Relaxed structures: Fm-3m KBr(100) on Fm-3m CeO2(111)

3 cells of KBr(100) on 5 of CeO2(111), with [001] along [1-21]; the film is strained by +1.5% and −2.4% in the plane and +0.4% along its normal. The learned potential PET-MAD placed the film on the substrate, for up to three pairs of terminations. DFT then relaxed up to 6 Å on each side of the interface, with the rest of the substrate held and the rest of the film rigid, and the same atoms of each slab alone.

The interface (18 Br, 30 Ce, 18 K and 60 O atoms), relaxed in r2SCAN+rVV10:
126
Lattice="0 6.6408 0 -9.5852 -3.3204 0 0 0 50.4" pbc="T T F"
O -9.581 -3.319 7.079
O -7.664 0.002 7.079
O -3.83 0.002 7.079
O -5.747 3.322 7.079
O -1.913 3.322 7.079
Ce -7.666 -2.214 7.834
Ce -9.583 1.106 7.834
Ce -5.749 1.106 7.834
Ce -1.915 1.106 7.834
Ce -3.832 4.427 7.834
O -9.583 -1.106 8.633
O -5.749 -1.106 8.633
O -7.666 2.215 8.633
O -3.832 2.215 8.633
O -1.915 5.535 8.633
O -7.667 -2.213 10.154
O -9.584 1.107 10.154
O -5.75 1.108 10.154
O -1.916 1.107 10.154
O -3.833 4.428 10.154
Ce -5.753 -1.105 10.95
Ce -7.67 2.216 10.95
Ce -3.836 2.216 10.95
Ce -0.002 2.216 10.95
Ce -1.919 5.536 10.95
O -7.668 0 11.724
O -3.834 0 11.724
O 0 0 11.724
O -5.751 3.32 11.724
O -1.917 3.32 11.724
O -5.751 -1.107 13.287
O -7.668 2.214 13.287
O -3.834 2.214 13.287
O 0 2.214 13.287
O -1.917 5.534 13.287
Ce -7.668 0 14.069
Ce -3.834 0 14.069
Ce 0 0 14.069
Ce -5.751 3.32 14.069
Ce -1.917 3.32 14.069
O -7.668 -2.214 14.852
O -5.751 1.107 14.852
O -1.917 1.107 14.852
O -3.834 4.427 14.852
O 0 4.427 14.852
O -7.668 0 16.417
O -3.834 0 16.417
O 0 0 16.417
O -5.751 3.32 16.417
O -1.917 3.32 16.417
Ce -7.668 -2.214 17.2
Ce -5.751 1.107 17.2
Ce -1.917 1.107 17.2
Ce -3.834 4.427 17.2
Ce 0 4.427 17.2
O -5.751 -1.107 17.982
O -7.668 2.214 17.982
O -3.834 2.214 17.982
O 0 2.214 17.982
O -1.917 5.534 17.982
O -1.915 1.104 19.549
O -3.836 4.425 19.549
O -7.668 -2.214 19.559
O -9.581 1.105 19.552
O -5.756 1.105 19.551
Ce -5.736 -1.105 20.331
Ce -7.667 2.222 20.32
Ce -3.823 2.2 20.34
Ce -0.015 2.216 20.329
Ce -1.93 5.521 20.34
O -7.666 0.007 21.14
O -3.834 -0.006 21.122
O -0.016 -0.004 21.132
O -5.736 3.315 21.131
O -1.917 3.314 21.123
O -7.667 2.265 22.647
O -5.711 -1.112 22.657
O -3.796 2.176 22.659
O -0.036 2.214 22.656
O -1.96 5.496 22.659
Ce -7.668 0.022 23.404
Ce -0.005 0 23.416
Ce -5.748 3.318 23.421
Ce -3.836 -0.019 23.488
Ce -1.915 3.301 23.484
O -7.667 -2.062 24.218
O -1.916 0.979 24.247
O -5.743 1.145 24.168
O -0.009 4.48 24.171
O -3.834 4.289 24.256
Br -4.409 -0.459 26.904
Br -7.614 2.567 26.941
K -4.403 2.815 26.901
Br -1.24 2.834 26.909
K -1.246 6.109 26.901
K -7.615 -0.798 26.967
Br -7.615 -0.657 30.2
K -4.418 -0.562 30.169
K -7.615 2.661 30.18
K -1.228 2.75 30.171
Br -4.42 2.759 30.178
Br -1.226 6.071 30.177
K -7.616 -0.597 33.454
Br -4.421 -0.597 33.454
Br -7.616 2.723 33.454
K -4.421 2.723 33.454
Br -1.226 2.723 33.454
K -1.226 6.043 33.454
Br -7.616 -0.597 36.739
K -4.421 -0.597 36.739
K -7.616 2.723 36.739
Br -4.421 2.723 36.739
K -1.226 2.723 36.739
Br -1.226 6.043 36.739
K -7.608 -0.592 40.024
Br -4.413 -0.595 40.013
Br -7.608 2.726 40.013
K -4.413 2.728 40.024
Br -1.218 2.726 40.013
K -1.218 6.048 40.024
Br -7.613 -0.595 43.306
K -4.419 -0.596 43.277
K -7.614 2.724 43.277
Br -4.418 2.725 43.306
K -1.224 2.724 43.277
Br -1.223 6.046 43.306

The strained slab of Fm-3m KBr(100) alone (18 Br and 18 K atoms), relaxed in r2SCAN+rVV10:
36
Lattice="0 6.6408 0 -9.5852 -3.3204 0 0 0 30.24" pbc="T T F"
K -7.613 -0.617 6.949
Br -4.418 -0.616 6.914
Br -7.612 2.711 6.91
K -4.42 2.708 6.945
Br -1.223 2.707 6.91
K -1.221 6.029 6.944
Br -7.614 -0.608 10.209
K -4.418 -0.604 10.194
K -7.613 2.709 10.195
Br -4.418 2.716 10.208
K -1.223 2.717 10.194
Br -1.222 6.037 10.206
K -7.617 -0.606 13.478
Br -4.422 -0.606 13.478
Br -7.617 2.714 13.478
K -4.422 2.714 13.478
Br -1.227 2.714 13.478
K -1.227 6.034 13.478
Br -7.617 -0.606 16.763
K -4.422 -0.606 16.763
K -7.617 2.714 16.763
Br -4.422 2.714 16.763
K -1.227 2.714 16.763
Br -1.227 6.034 16.763
K -7.609 -0.602 20.048
Br -4.414 -0.604 20.036
Br -7.609 2.717 20.036
K -4.414 2.719 20.048
Br -1.219 2.717 20.036
K -1.219 6.039 20.048
Br -7.614 -0.604 23.33
K -4.42 -0.605 23.3
K -7.615 2.715 23.3
Br -4.419 2.716 23.33
K -1.225 2.715 23.3
Br -1.224 6.037 23.33
